Relaxed crystal structures

Pd15SnB8 (Cm), relaxed in r2SCAN:
{"group": "Cm", "cell": {"a": 9.061, "b": 12.793, "c": 6.987, "beta": 129.42}, "sites": [["Pd", "2a", 0, 0, 0], ["Pd", "2a", 0.116, 0, 0.7063], ["Pd", "2a", 0.5226, 0, 0.0379], ["Pd", "4b", 0.0255, 0.2577, 0.0438], ["Pd", "4b", 0.1174, 0.2471, 0.7105], ["Pd", "4b", 0.2759, 0.3755, 0.5332], ["Pd", "4b", 0.2794, 0.1251, 0.5356], ["Pd", "4b", 0.3473, 0.1234, 0.2035], ["Pd", "4b", 0.3614, 0.375, 0.2091], ["Sn", "2a", 0.5981, 0, 0.7135], ["B", "2a", 0.2703, 0, 0.3274], ["B", "2a", 0.8225, 0, 0.3747], ["B", "4b", 0.3151, 0.1229, 0.8733], ["B", "4b", 0.3218, 0.2516, 0.3745], ["B", "4b", 0.3338, 0.3619, 0.8797]]}

NbPd15B8 (Cm), relaxed in r2SCAN:
{"group": "Cm", "cell": {"a": 9.516, "b": 12.613, "c": 6.958, "beta": 132.4}, "sites": [["Nb", "2a", 0, 0, 0], ["Pd", "2a", 0.0954, 0, 0.7109], ["Pd", "2a", 0.4919, 0, 0.0312], ["Pd", "2a", 0.5949, 0, 0.7336], ["Pd", "4b", 0.092, 0.2484, 0.7182], ["Pd", "4b", 0.2453, 0.1248, 0.5172], ["Pd", "4b", 0.248, 0.3709, 0.5295], ["Pd", "4b", 0.3384, 0.1254, 0.211], ["Pd", "4b", 0.3377, 0.3782, 0.2216], ["Pd", "4b", 0.4949, 0.25, 0.03], ["B", "2a", 0.3138, 0, 0.391], ["B", "2a", 0.7882, 0, 0.3802], ["B", "4b", 0.29, 0.373, 0.877], ["B", "4b", 0.2939, 0.1266, 0.8639], ["B", "4b", 0.2948, 0.2501, 0.3682]]}

RhPd15B8 (Cm), relaxed in r2SCAN:
{"group": "Cm", "cell": {"a": 9.524, "b": 12.582, "c": 6.93, "beta": 133.04}, "sites": [["Rh", "2a", 0, 0, 0], ["Pd", "2a", 0.0932, 0, 0.692], ["Pd", "2a", 0.504, 0, 0.0122], ["Pd", "2a", 0.5974, 0, 0.7077], ["Pd", "4b", 0.0036, 0.2509, 0.0126], ["Pd", "4b", 0.0949, 0.2478, 0.7049], ["Pd", "4b", 0.248, 0.1251, 0.5065], ["Pd", "4b", 0.2487, 0.374, 0.5141], ["Pd", "4b", 0.3474, 0.3744, 0.2001], ["Pd", "4b", 0.3516, 0.1242, 0.2052], ["B", "2a", 0.0456, 0, 0.339], ["B", "2a", 0.5529, 0, 0.3615], ["B", "4b", 0.0469, 0.3743, 0.8544], ["B", "4b", 0.0483, 0.2497, 0.358], ["B", "4b", 0.05, 0.1216, 0.8635]]}

RuPd15B8 (Cm), relaxed in r2SCAN:
{"group": "Cm", "cell": {"a": 9.559, "b": 12.605, "c": 6.921, "beta": 133.31}, "sites": [["Ru", "2a", 0, 0, 0], ["Pd", "2a", 0.1005, 0, 0.6987], ["Pd", "2a", 0.5102, 0, 0.0216], ["Pd", "2a", 0.6067, 0, 0.7219], ["Pd", "4b", 0.0104, 0.2512, 0.0226], ["Pd", "4b", 0.1031, 0.2476, 0.7169], ["Pd", "4b", 0.2532, 0.1252, 0.5119], ["Pd", "4b", 0.2547, 0.3726, 0.5224], ["Pd", "4b", 0.3529, 0.3742, 0.2108], ["Pd", "4b", 0.3601, 0.1232, 0.2169], ["B", "2a", 0.051, 0, 0.3436], ["B", "2a", 0.5637, 0, 0.3762], ["B", "4b", 0.0518, 0.374, 0.8622], ["B", "4b", 0.0529, 0.2495, 0.3665], ["B", "4b", 0.0573, 0.1205, 0.8749]]}

TiPd15B8 (Cm), relaxed in r2SCAN:
{"group": "Cm", "cell": {"a": 9.463, "b": 12.58, "c": 6.949, "beta": 132.11}, "sites": [["Ti", "2a", 0, 0, 0], ["Pd", "2a", 0.0827, 0, 0.6975], ["Pd", "2a", 0.4811, 0, 0.0095], ["Pd", "2a", 0.5973, 0, 0.7294], ["Pd", "4b", 0.0829, 0.2496, 0.6939], ["Pd", "4b", 0.239, 0.1223, 0.5], ["Pd", "4b", 0.2446, 0.3734, 0.5195], ["Pd", "4b", 0.3231, 0.1251, 0.1861], ["Pd", "4b", 0.3319, 0.377, 0.2051], ["Pd", "4b", 0.4866, 0.2482, 0.0132], ["B", "2a", 0.3228, 0, 0.3846], ["B", "2a", 0.7777, 0, 0.3547], ["B", "4b", 0.2816, 0.1255, 0.8421], ["B", "4b", 0.284, 0.2502, 0.3516], ["B", "4b", 0.2859, 0.3719, 0.8631]]}

NiPd15B8 (Cm), relaxed in r2SCAN:
{"group": "Cm", "cell": {"a": 9.411, "b": 12.543, "c": 6.894, "beta": 132.44}, "sites": [["Ni", "2a", 0, 0, 0], ["Pd", "2a", 0.0791, 0, 0.6828], ["Pd", "2a", 0.4927, 0, 0.997], ["Pd", "2a", 0.5983, 0, 0.7021], ["Pd", "4b", 0.084, 0.2465, 0.6914], ["Pd", "4b", 0.24, 0.124, 0.4962], ["Pd", "4b", 0.2427, 0.3753, 0.507], ["Pd", "4b", 0.34, 0.3753, 0.1838], ["Pd", "4b", 0.341, 0.1232, 0.1927], ["Pd", "4b", 0.4959, 0.2502, 0.0036], ["B", "2a", 0.0376, 0, 0.3279], ["B", "2a", 0.5429, 0, 0.3469], ["B", "4b", 0.0391, 0.3743, 0.8424], ["B", "4b", 0.0407, 0.1201, 0.8562], ["B", "4b", 0.0413, 0.2503, 0.3493]]}

VPd15B8 (Cm), relaxed in r2SCAN:
{"group": "Cm", "cell": {"a": 9.457, "b": 12.608, "c": 6.94, "beta": 132.39}, "sites": [["V", "2a", 0, 0, 0], ["Pd", "2a", 0.0918, 0, 0.6994], ["Pd", "2a", 0.4907, 0, 0.0072], ["Pd", "2a", 0.5983, 0, 0.7086], ["Pd", "4b", 0.0899, 0.2489, 0.6924], ["Pd", "4b", 0.2447, 0.1237, 0.4992], ["Pd", "4b", 0.2515, 0.3739, 0.5141], ["Pd", "4b", 0.3353, 0.1249, 0.1907], ["Pd", "4b", 0.3363, 0.3773, 0.1967], ["Pd", "4b", 0.4927, 0.2491, 0.0091], ["B", "2a", 0.3102, 0, 0.3663], ["B", "2a", 0.7896, 0, 0.3546], ["B", "4b", 0.2893, 0.3725, 0.853], ["B", "4b", 0.2906, 0.1251, 0.8447], ["B", "4b", 0.2911, 0.2501, 0.3478]]}

Pd15InB8 (Cm), relaxed in r2SCAN:
{"group": "Cm", "cell": {"a": 9.158, "b": 12.737, "c": 6.976, "beta": 129.99}, "sites": [["Pd", "2a", 0, 0, 0], ["Pd", "2a", 0.1195, 0, 0.7121], ["Pd", "2a", 0.5253, 0, 0.0462], ["Pd", "4b", 0.0295, 0.2579, 0.0497], ["Pd", "4b", 0.1213, 0.2484, 0.7161], ["Pd", "4b", 0.2794, 0.3752, 0.5362], ["Pd", "4b", 0.2814, 0.1255, 0.5402], ["Pd", "4b", 0.3516, 0.1225, 0.2113], ["Pd", "4b", 0.3647, 0.375, 0.2124], ["In", "2a", 0.5994, 0, 0.7186], ["B", "2a", 0.2717, 0, 0.3336], ["B", "2a", 0.8253, 0, 0.3779], ["B", "4b", 0.319, 0.1227, 0.8792], ["B", "4b", 0.3266, 0.2511, 0.3798], ["B", "4b", 0.3385, 0.362, 0.8836]]}

VPd15B8 (Cm), relaxed in LDA:
{"group": "Cm", "cell": {"a": 9.375, "b": 12.349, "c": 6.848, "beta": 133.06}, "sites": [["V", "2a", 0, 0, 0], ["Pd", "2a", 0.094, 0, 0.7216], ["Pd", "2a", 0.4939, 0, 0.0212], ["Pd", "2a", 0.5968, 0, 0.7237], ["Pd", "4b", 0.095, 0.2515, 0.7203], ["Pd", "4b", 0.2419, 0.124, 0.5123], ["Pd", "4b", 0.2519, 0.3724, 0.5321], ["Pd", "4b", 0.3411, 0.1247, 0.2099], ["Pd", "4b", 0.3447, 0.3783, 0.2239], ["Pd", "4b", 0.4991, 0.2501, 0.0276], ["B", "2a", 0.3028, 0, 0.3753], ["B", "2a", 0.7892, 0, 0.3749], ["B", "4b", 0.2936, 0.1267, 0.8615], ["B", "4b", 0.2985, 0.2499, 0.3702], ["B", "4b", 0.3003, 0.3765, 0.8823]]}
